Relaxed structures: Pnma NiSi(001) on Pnnm In4Se3(010)

6 cells of NiSi(001) on 2 of In4Se3(010), with [1-20] along [001]; the film is strained by +4.0% and −4.7% in the plane and +0.2% along its normal. The learned potential PET-MAD placed the film on the substrate, for up to three pairs of terminations. DFT then relaxed up to 6 Å on each side of the interface, with the rest of the substrate held and the rest of the film rigid, and the same atoms of each slab alone.

The interface (48 In, 60 Ni, 36 Se and 60 Si atoms), relaxed in r2SCAN+rVV10:
204
Lattice="8.1703 0 0 0 12.3722 0 0 0 53.76" pbc="T T F"
Se 4.082 8.149 7.203
Se 8.167 8.149 7.203
In 4.083 11.017 7.57
In 8.169 11.017 7.57
In 2.038 7.889 8.832
In 6.123 7.889 8.832
Se 2.042 10.443 9.876
Se 6.128 10.443 9.876
In 2.05 6.507 11.244
In 6.135 6.507 11.244
Se 2.051 1.744 11.728
Se 6.136 1.744 11.728
In -0.001 10.434 11.705
In 4.084 10.434 11.705
Se 0.005 7.881 12.491
Se 4.09 7.881 12.491
In 2.04 4.151 12.777
In 6.125 4.151 12.777
In 0.011 0.523 13.025
In 4.096 0.523 13.025
Se 0 4.319 14.531
Se 4.085 4.319 14.531
In 2.043 7.49 14.888
In 6.128 7.49 14.888
Se 2.043 10.444 14.895
Se 6.128 10.444 14.895
In 0 1.779 15.493
In 4.085 1.779 15.493
In 0 10.593 16.566
In 4.085 10.593 16.566
Se 2.043 1.928 17.164
Se 6.128 1.928 17.164
In 2.043 4.882 17.172
In 6.128 4.882 17.172
Se 0 8.053 17.529
Se 4.085 8.053 17.529
In 0 12.056 18.92
In 4.085 12.056 18.92
In 2.043 8.176 19.286
In 6.128 8.176 19.286
Se 0 4.465 19.559
Se 4.085 4.465 19.559
Se 2.043 10.651 20.223
Se 6.128 10.651 20.223
In 0 1.99 20.496
In 4.085 1.99 20.496
In 2.043 5.87 20.862
In 6.128 5.87 20.862
Se 2.043 1.867 22.253
Se 6.128 1.867 22.253
Se 0 8.114 22.618
Se 4.085 8.114 22.618
In 0 11.068 22.61
In 4.085 11.068 22.61
In 2.043 4.407 23.215
In 6.128 4.407 23.215
In 2.043 7.965 24.289
In 6.128 7.965 24.289
In 0 1.304 24.894
In 4.085 1.304 24.894
Se 0 4.258 24.887
Se 4.085 4.258 24.887
Se 2.043 10.506 25.251
Se 6.128 10.506 25.251
In 2.071 6.696 26.772
In 6.122 6.727 26.793
In 4.086 10.298 26.963
In 8.168 10.313 26.987
Se 6.142 1.91 27.208
Se 2.063 1.779 27.329
Se 0.02 7.961 28.088
Se 4.084 7.976 28.112
In 2.099 4.319 28.238
In 4.181 0.353 28.314
In 6.151 4.399 28.348
In 8.097 0.38 28.39
Se 0.107 4.501 30.025
Se 4.05 4.175 30.109
In 0.009 1.967 30.652
In 4.368 1.552 30.782
Se 2.085 1.089 32.132
In 2.972 5.852 32.447
Se 6.25 2.361 32.482
In 5.489 7.471 32.5
Si 2.572 8.723 33.855
Si 2.458 2.547 33.973
Si 7.691 7.408 33.971
Si 7.476 1.213 34.24
Si 5.048 5.092 34.436
Ni 1.466 0.53 34.501
Ni 1.625 6.752 34.507
Ni 4.614 2.789 34.58
Ni 7.326 5.106 34.625
Ni 4.628 9.001 34.581
Si 5.005 11.274 34.57
Ni 7.258 11.27 34.651
Ni 2.917 4.554 34.914
Ni 2.893 10.721 35.036
Ni 0.688 9.077 35.079
Ni 0.596 2.872 35.194
Ni 5.878 6.996 35.349
Si 3.542 0.731 35.489
Ni 5.778 0.822 35.566
Si 3.629 7.073 35.616
Si 6.62 9.243 35.646
Si 6.55 3.135 35.733
Si 0.953 5.089 35.867
Si 0.9 11.231 35.879
Si 1.367 1.377 36.708
Si 4.071 3.483 36.671
Si 1.352 7.59 36.687
Si 4.063 9.621 36.688
Si 6.794 5.582 36.814
Si 6.767 11.694 36.87
Ni 1.893 3.676 37.335
Ni 4.58 5.761 37.282
Ni 4.527 11.886 37.303
Ni 7.349 1.698 37.357
Ni 7.336 7.868 37.35
Ni 1.876 9.85 37.354
Ni 3.262 1.646 37.9
Ni 3.245 7.816 37.94
Ni 5.946 3.713 37.966
Ni 0.532 5.773 38.013
Ni 5.93 9.855 37.987
Ni 0.524 11.953 38.021
Si 5.445 1.339 38.521
Si 0.006 3.438 38.578
Si 2.74 5.49 38.559
Si 5.449 7.54 38.555
Si 8.162 9.61 38.584
Si 2.721 11.664 38.58
Si 7.795 0.94 39.532
Si 2.348 3.002 39.532
Si 5.071 5.064 39.532
Si 7.795 7.126 39.532
Si 2.348 9.188 39.532
Si 5.071 11.25 39.532
Ni 1.832 0.679 40.11
Ni 4.556 2.741 40.11
Ni 7.279 4.803 40.11
Ni 1.832 6.865 40.11
Ni 4.556 8.927 40.11
Ni 7.279 10.989 40.11
Ni 5.918 0.678 40.775
Ni 0.471 2.74 40.775
Ni 3.194 4.802 40.775
Ni 5.918 6.864 40.775
Ni 0.471 8.926 40.775
Ni 3.194 10.988 40.775
Si 3.71 0.94 41.353
Si 6.433 3.002 41.353
Si 0.986 5.064 41.353
Si 3.71 7.127 41.353
Si 6.433 9.188 41.353
Si 0.986 11.251 41.353
Si 1.39 1.382 42.312
Si 4.113 3.444 42.312
Si 6.837 5.506 42.312
Si 1.39 7.568 42.312
Si 4.113 9.63 42.312
Si 6.837 11.693 42.312
Ni 7.359 1.644 42.884
Ni 1.912 3.706 42.884
Ni 4.635 5.768 42.884
Ni 7.359 7.83 42.884
Ni 1.912 9.892 42.884
Ni 4.635 11.954 42.884
Ni 3.258 1.656 43.543
Ni 5.982 3.718 43.543
Ni 0.535 5.78 43.543
Ni 3.258 7.842 43.543
Ni 5.982 9.904 43.543
Ni 0.535 11.966 43.543
Si 5.464 1.412 44.061
Si 0.017 3.474 44.061
Si 2.74 5.537 44.061
Si 5.464 7.598 44.061
Si 0.017 9.661 44.061
Si 2.74 11.723 44.061
Si 7.781 0.95 45.138
Si 2.334 3.012 45.138
Si 5.057 5.074 45.138
Si 7.781 7.136 45.138
Si 2.334 9.198 45.138
Si 5.057 11.26 45.138
Ni 1.795 0.731 45.58
Ni 4.518 2.793 45.58
Ni 7.242 4.855 45.58
Ni 1.795 6.917 45.58
Ni 4.518 8.979 45.58
Ni 7.242 11.041 45.58
Ni 5.864 0.76 46.236
Ni 0.418 2.823 46.236
Ni 3.141 4.885 46.236
Ni 5.864 6.947 46.236
Ni 0.418 9.009 46.236
Ni 3.141 11.071 46.236
Si 3.693 0.943 46.6
Si 6.416 3.006 46.6
Si 0.969 5.067 46.6
Si 3.693 7.13 46.6
Si 6.416 9.191 46.6
Si 0.969 11.254 46.6

The strained slab of Pnma NiSi(001) alone (60 Ni and 60 Si atoms), relaxed in r2SCAN+rVV10:
120
Lattice="8.1703 0 0 0 12.3722 0 0 0 25.92" pbc="T T F"
Si 8.015 0.442 6.544
Si 8.017 6.629 6.544
Si 4.936 5.327 6.938
Si 4.935 11.514 6.936
Ni 7.049 4.697 7.236
Ni 7.048 10.882 7.236
Ni 1.912 0.704 7.321
Si 2.293 2.962 7.289
Ni 4.578 2.984 7.328
Ni 1.913 6.89 7.321
Si 2.294 9.148 7.287
Ni 4.579 9.171 7.327
Ni 0.185 2.442 7.693
Ni 0.186 8.629 7.694
Ni 6.159 0.871 7.786
Ni 6.16 7.057 7.786
Ni 3.128 4.887 8.057
Ni 3.128 11.073 8.057
Si 0.887 4.921 8.211
Si 0.886 11.106 8.21
Si 3.899 0.993 8.337
Si 3.9 7.18 8.337
Si 6.39 3.022 8.56
Si 6.391 9.208 8.56
Si 1.335 1.358 9.382
Si 6.814 5.531 9.37
Si 1.336 7.543 9.382
Si 6.814 11.717 9.37
Si 4.069 3.464 9.525
Si 4.068 9.65 9.524
Ni 1.836 3.648 9.941
Ni 1.835 9.833 9.94
Ni 7.343 1.606 10.041
Ni 4.613 5.774 10.006
Ni 7.343 7.793 10.041
Ni 4.613 11.96 10.006
Ni 0.523 5.732 10.626
Ni 3.217 7.789 10.65
Ni 0.523 11.918 10.626
Ni 3.216 1.603 10.65
Ni 5.985 3.692 10.707
Ni 5.985 9.877 10.707
Si 5.444 1.345 11.247
Si 0.021 3.408 11.247
Si 2.721 5.448 11.215
Si 5.444 7.531 11.247
Si 0.021 9.595 11.247
Si 2.721 11.633 11.215
Si 7.798 0.915 12.21
Si 2.351 2.977 12.21
Si 5.074 5.039 12.21
Si 7.798 7.101 12.21
Si 2.351 9.163 12.21
Si 5.074 11.226 12.21
Ni 1.836 0.654 12.788
Ni 4.559 2.716 12.788
Ni 7.282 4.778 12.788
Ni 1.836 6.84 12.788
Ni 4.559 8.902 12.788
Ni 7.282 10.964 12.788
Ni 5.921 0.654 13.453
Ni 0.474 2.716 13.453
Ni 3.197 4.778 13.453
Ni 5.921 6.84 13.453
Ni 0.474 8.902 13.453
Ni 3.197 10.964 13.453
Si 3.713 0.916 14.031
Si 6.436 2.978 14.031
Si 0.99 5.04 14.031
Si 3.713 7.102 14.031
Si 6.436 9.164 14.031
Si 0.99 11.226 14.031
Si 1.393 1.358 14.99
Si 4.117 3.42 14.99
Si 6.84 5.482 14.99
Si 1.393 7.544 14.99
Si 4.117 9.606 14.99
Si 6.84 11.668 14.99
Ni 7.362 1.619 15.562
Ni 1.915 3.681 15.562
Ni 4.638 5.743 15.562
Ni 7.362 7.805 15.562
Ni 1.915 9.867 15.562
Ni 4.638 11.93 15.562
Ni 3.262 1.631 16.221
Ni 5.985 3.693 16.221
Ni 0.538 5.756 16.221
Ni 3.262 7.818 16.221
Ni 5.985 9.88 16.221
Ni 0.538 11.942 16.221
Si 5.467 1.388 16.739
Si 0.02 3.45 16.739
Si 2.744 5.512 16.739
Si 5.467 7.574 16.739
Si 0.02 9.636 16.739
Si 2.744 11.698 16.739
Si 7.784 0.926 17.816
Si 2.337 2.988 17.816
Si 5.061 5.05 17.816
Si 7.784 7.112 17.816
Si 2.337 9.174 17.816
Si 5.061 11.236 17.816
Ni 1.798 0.706 18.258
Ni 4.522 2.768 18.258
Ni 7.245 4.83 18.258
Ni 1.798 6.893 18.258
Ni 4.522 8.954 18.258
Ni 7.245 11.017 18.258
Ni 5.868 0.736 18.914
Ni 0.421 2.798 18.914
Ni 3.144 4.86 18.914
Ni 5.868 6.922 18.914
Ni 0.421 8.984 18.914
Ni 3.144 11.046 18.914
Si 3.696 0.919 19.278
Si 6.419 2.981 19.278
Si 0.973 5.043 19.278
Si 3.696 7.105 19.278
Si 6.419 9.167 19.278
Si 0.973 11.229 19.278
